Relaxed structures: ScHf2NbCo8

In ScHf2NbCo8, one Co atom in 24 (site 2 of 4) was replaced by Rh, Pd or Ir. All runs used one cell of 36 atoms, in which the atoms and the lattice relaxed.

ScHf2NbCo8 (R3m), relaxed in r2SCAN:
{"group": "R3m", "cell": {"a": 4.778, "c": 23.441}, "sites": [["Co", "3a", 0, 0, 0.1879], ["Co", "3a", 0, 0, 0.6878], ["Co", "9b", 0.0013, 0.5007, 0.4395], ["Co", "9b", 0.1686, 0.3371, 0.2701], ["Hf", "3a", 0, 0, 0.3744], ["Hf", "3a", 0, 0, 0.5009], ["Nb", "3a", 0, 0, 0.8773], ["Sc", "3a", 0, 0, 0.0005]]}

ScHf2NbCo8 (R3m), relaxed in PBEsol:
{"group": "R3m", "cell": {"a": 4.756, "c": 23.333}, "sites": [["Co", "3a", 0, 0, 0.3122], ["Co", "3a", 0, 0, 0.8121], ["Co", "9b", 0.0036, 0.5018, 0.0631], ["Co", "9b", 0.1672, 0.3345, 0.8939], ["Hf", "3a", 0, 0, 0.4989], ["Hf", "3a", 0, 0, 0.6256], ["Nb", "3a", 0, 0, 0.1228], ["Sc", "3a", 0, 0, 0.9996]]}

Rh substituting for Co (site 2 of 4) in ScHf2NbCo8 (R3m), 1 in 24, relaxed in r2SCAN:
36
Lattice="0.0006 -8.284 0.0006 -7.1751 4.1425 -0.0012 2.3907 -1.3803 -7.8767" pbc="T T T"
Sc 0.004 -5.516 -7.866
Sc -2.395 -1.387 -7.866
Co 1.208 -7.588 -6.38
Co -3.598 -3.442 -6.385
Co -1.182 -3.44 -6.402
Co 1.183 -3.446 -6.385
Co -4.786 -1.398 -6.402
Co 0.001 -1.394 -6.381
Co -2.391 -5.525 -6.306
Co -3.585 0.692 -6.306
Co -1.202 0.694 -6.319
Nb -0.003 -5.525 -4.963
Nb -2.391 -1.377 -4.963
Nb -4.781 2.76 -4.987
Co -2.365 -4.094 -4.442
Co -4.812 -0.046 -4.442
Co 0 0 -4.441
Hf -4.783 -2.761 -3.975
Hf 0.001 -2.762 -3.974
Hf -2.394 1.382 -3.946
Co -3.583 -4.826 -2.584
Co -4.787 1.375 -2.584
Co -5.983 3.454 -2.572
Co 0 -6.899 -2.512
Co -1.191 -4.83 -2.509
Co -2.389 -2.754 -2.492
Co -5.984 -0.696 -2.493
Co -3.587 -0.695 -2.509
Co -1.2 -0.691 -2.513
Hf -0.025 -2.778 -0.994
Hf -4.781 -2.731 -0.994
Hf -2.368 1.367 -0.978
Co -0.006 -5.533 -0.499
Co -2.386 -1.37 -0.5
Rh -4.782 2.761 -0.503
Sc -0.002 0.001 -0.001

Rh substituting for Co (site 2 of 4) in ScHf2NbCo8 (R3m), 1 in 24, relaxed in PBEsol:
36
Lattice="0.0005 -8.2486 0.0005 -7.1442 4.1247 -0.0011 2.3805 -1.3744 -7.8376" pbc="T T T"
Sc 0.004 -5.493 -7.826
Sc -2.385 -1.381 -7.826
Co 1.203 -7.557 -6.35
Co -3.582 -3.427 -6.355
Co -1.178 -3.425 -6.373
Co 1.177 -3.433 -6.355
Co -4.767 -1.391 -6.374
Co 0.002 -1.388 -6.351
Co -2.381 -5.5 -6.279
Co -3.571 0.688 -6.28
Co -1.196 0.69 -6.293
Nb -4.759 2.748 -4.961
Nb -0.004 -5.502 -4.935
Nb -2.381 -1.369 -4.936
Co -2.353 -4.074 -4.42
Co -4.792 -0.049 -4.42
Co 0 0 -4.419
Hf -4.762 -2.752 -3.957
Hf 0.002 -2.749 -3.957
Hf -2.385 1.377 -3.928
Co -3.567 -4.805 -2.567
Co -4.766 1.367 -2.568
Co -5.958 3.44 -2.555
Co -0.002 -6.87 -2.498
Co -1.186 -4.809 -2.495
Co -2.378 -2.742 -2.477
Co -5.958 -0.693 -2.478
Co -3.572 -0.693 -2.495
Co -1.195 -0.688 -2.499
Hf -0.022 -2.766 -0.987
Hf -4.76 -2.722 -0.987
Hf -2.36 1.363 -0.971
Co -0.007 -5.51 -0.497
Co -2.375 -1.363 -0.498
Rh -4.762 2.749 -0.501
Sc -0.002 0.001 -0.001

Pd substituting for Co (site 2 of 4) in ScHf2NbCo8 (R3m), 1 in 24, relaxed in r2SCAN:
36
Lattice="0.001 -8.2937 0.0008 -7.184 4.1477 -0.0016 2.3934 -1.3818 -7.8795" pbc="T T T"
Sc -0.001 -5.522 -7.862
Sc -2.401 -1.385 -7.862
Co 1.211 -7.597 -6.384
Co 1.183 -3.453 -6.39
Co -3.601 -3.444 -6.391
Co -1.185 -3.442 -6.406
Co -4.795 -1.399 -6.407
Co 0.002 -1.396 -6.385
Co -2.392 -5.533 -6.286
Co -3.588 0.692 -6.286
Co -1.204 0.695 -6.298
Nb 0.004 -5.528 -4.961
Nb -2.393 -1.385 -4.962
Nb -4.794 2.768 -4.996
Co -2.376 -4.109 -4.442
Co -4.813 -0.033 -4.443
Co 0.002 -0.001 -4.441
Hf -4.788 -2.758 -3.986
Hf -0.004 -2.768 -3.986
Hf -2.393 1.381 -3.939
Co -3.589 -4.831 -2.604
Co -4.794 1.378 -2.605
Co -5.988 3.457 -2.593
Co -0.001 -6.908 -2.509
Co -1.192 -4.833 -2.505
Co -2.39 -2.756 -2.492
Co -5.992 -0.698 -2.493
Co -3.593 -0.697 -2.506
Co -1.201 -0.691 -2.509
Hf -0.047 -2.796 -1.007
Hf -4.785 -2.708 -1.008
Hf -2.349 1.356 -0.979
Co -0.008 -5.542 -0.497
Co -2.388 -1.368 -0.498
Pd -4.788 2.764 -0.506
Sc -7.18 4.145 -0.001

Pd substituting for Co (site 2 of 4) in ScHf2NbCo8 (R3m), 1 in 24, relaxed in PBEsol:
36
Lattice="0.0008 -8.2578 0.0007 -7.1527 4.1296 -0.0014 2.3831 -1.3759 -7.8408" pbc="T T T"
Sc 0.001 -5.498 -7.822
Sc -2.39 -1.38 -7.823
Co 1.206 -7.566 -6.354
Co -3.585 -3.429 -6.361
Co -1.18 -3.427 -6.378
Co 1.178 -3.438 -6.36
Co -4.774 -1.393 -6.378
Co 0.003 -1.39 -6.355
Co -2.382 -5.507 -6.26
Co -3.574 0.688 -6.261
Co -1.197 0.691 -6.274
Nb -4.77 2.754 -4.97
Nb 0.001 -5.505 -4.934
Nb -2.384 -1.377 -4.935
Co -2.363 -4.087 -4.42
Co -4.794 -0.038 -4.421
Co 0.001 -0.001 -4.419
Hf -0.002 -2.754 -3.967
Hf -4.768 -2.75 -3.968
Hf -2.384 1.377 -3.922
Co -3.571 -4.809 -2.586
Co -4.773 1.369 -2.587
Co -5.965 3.444 -2.574
Co -0.002 -6.878 -2.496
Co -1.186 -4.812 -2.492
Co -2.379 -2.744 -2.478
Co -5.965 -0.696 -2.478
Co -3.578 -0.695 -2.493
Co -1.197 -0.687 -2.497
Hf -0.042 -2.781 -1
Hf -4.765 -2.702 -1.001
Hf -2.344 1.353 -0.973
Co -0.009 -5.519 -0.496
Co -2.377 -1.361 -0.496
Pd -4.767 2.752 -0.503
Sc -7.15 4.128 -0.001

Ir substituting for Co (site 2 of 4) in ScHf2NbCo8 (R3m), 1 in 24, relaxed in r2SCAN:
36
Lattice="0.0006 -8.2891 0.0007 -7.1794 4.145 -0.0015 2.3919 -1.381 -7.8782" pbc="T T T"
Sc 0.011 -5.517 -7.865
Sc -2.396 -1.395 -7.866
Sc 2.381 -1.375 -7.875
Co 1.21 -7.594 -6.379
Co -3.601 -3.443 -6.384
Co -1.182 -3.44 -6.403
Co 1.181 -3.449 -6.383
Co -4.791 -1.4 -6.404
Co 0.002 -1.395 -6.38
Co -2.393 -5.522 -6.318
Co -3.593 0.69 -6.319
Co -1.198 0.692 -6.333
Nb -0.007 -5.531 -4.959
Nb -2.392 -1.372 -4.96
Nb -4.78 2.76 -4.979
Co -2.36 -4.086 -4.445
Co -4.82 -0.057 -4.445
Co -0.001 0 -4.444
Hf -4.785 -2.768 -3.972
Hf 0.005 -2.761 -3.971
Hf -2.4 1.386 -3.955
Co -3.578 -4.826 -2.576
Co -4.788 1.368 -2.577
Co -5.993 3.46 -2.563
Co -0.002 -6.903 -2.517
Co -1.191 -4.833 -2.514
Co -2.39 -2.755 -2.494
Co -5.988 -0.697 -2.494
Co -3.589 -0.696 -2.514
Co -1.202 -0.691 -2.518
Hf -0.022 -2.778 -0.99
Hf -4.784 -2.736 -0.99
Hf -2.372 1.369 -0.983
Co -0.006 -5.536 -0.502
Co -2.387 -1.371 -0.502
Ir -4.786 2.763 -0.504

Ir substituting for Co (site 2 of 4) in ScHf2NbCo8 (R3m), 1 in 24, relaxed in PBEsol:
36
Lattice="0.0005 -8.2531 0.0007 -7.1482 4.127 -0.0015 2.3815 -1.375 -7.8412" pbc="T T T"
Sc 0.009 -5.493 -7.828
Sc -2.386 -1.387 -7.828
Sc 2.373 -1.37 -7.838
Co 1.205 -7.562 -6.352
Co -3.585 -3.427 -6.356
Co -1.178 -3.424 -6.376
Co 1.176 -3.435 -6.355
Co -4.771 -1.394 -6.377
Co 0.004 -1.389 -6.352
Co -2.384 -5.497 -6.292
Co -3.579 0.687 -6.292
Co -1.193 0.689 -6.307
Nb -4.758 2.747 -4.954
Nb -0.008 -5.507 -4.933
Nb -2.382 -1.365 -4.934
Co -2.348 -4.067 -4.423
Co -4.8 -0.059 -4.424
Co -0.001 0.001 -4.423
Hf -4.764 -2.757 -3.955
Hf 0.006 -2.749 -3.955
Hf -2.39 1.38 -3.936
Co -3.562 -4.805 -2.562
Co -4.767 1.362 -2.563
Co -0.003 -6.873 -2.504
Co -1.186 -4.811 -2.5
Co -2.378 -2.743 -2.48
Co -5.961 -0.695 -2.481
Co -3.574 -0.694 -2.5
Co -1.197 -0.687 -2.504
Co -5.967 3.445 -2.549
Hf -0.021 -2.766 -0.984
Hf -4.763 -2.725 -0.985
Hf -2.362 1.364 -0.975
Co -0.006 -5.513 -0.5
Co -2.376 -1.364 -0.501
Ir -4.765 2.751 -0.502
